Relaxed crystal structures

NaUF6 (Fm-3m), relaxed in r2SCAN:
{"group": "Fm-3m", "cell": {"a": 8.709}, "sites": [["Na", "4a", 0, 0, 0], ["U", "4b", 0.5, 0.5, 0.5], ["F", "24e", 0.2614, 0, 0]]}

NaPaF6 (Fm-3m), relaxed in r2SCAN:
{"group": "Fm-3m", "cell": {"a": 8.75}, "sites": [["Na", "4a", 0, 0, 0], ["Pa", "4b", 0.5, 0.5, 0.5], ["F", "24e", 0.2598, 0, 0]]}

YbHfF6 (Fm-3m), relaxed in r2SCAN:
{"group": "Fm-3m", "cell": {"a": 8.587}, "sites": [["Yb", "4a", 0, 0, 0], ["Hf", "4b", 0.5, 0.5, 0.5], ["F", "24e", 0.2661, 0, 0]]}

SrTiF6 (Fm-3m), relaxed in r2SCAN:
{"group": "Fm-3m", "cell": {"a": 8.573}, "sites": [["Sr", "4a", 0, 0, 0], ["Ti", "4b", 0.5, 0.5, 0.5], ["F", "24e", 0.2818, 0, 0]]}

CaPbF6 (R-3), relaxed in r2SCAN:
{"group": "R-3", "cell": {"a": 5.528, "c": 15.355}, "sites": [["Ca", "3a", 0, 0, 0], ["Pb", "3b", 0, 0, 0.5], ["F", "18f", 0.0151, 0.3805, 0.2458]]}

LuYF6 (Fm-3m), relaxed in r2SCAN:
{"group": "Fm-3m", "cell": {"a": 8.619}, "sites": [["Y", "4a", 0, 0, 0], ["Lu", "4b", 0.5, 0.5, 0.5], ["F", "24e", 0.2525, 0, 0]]}
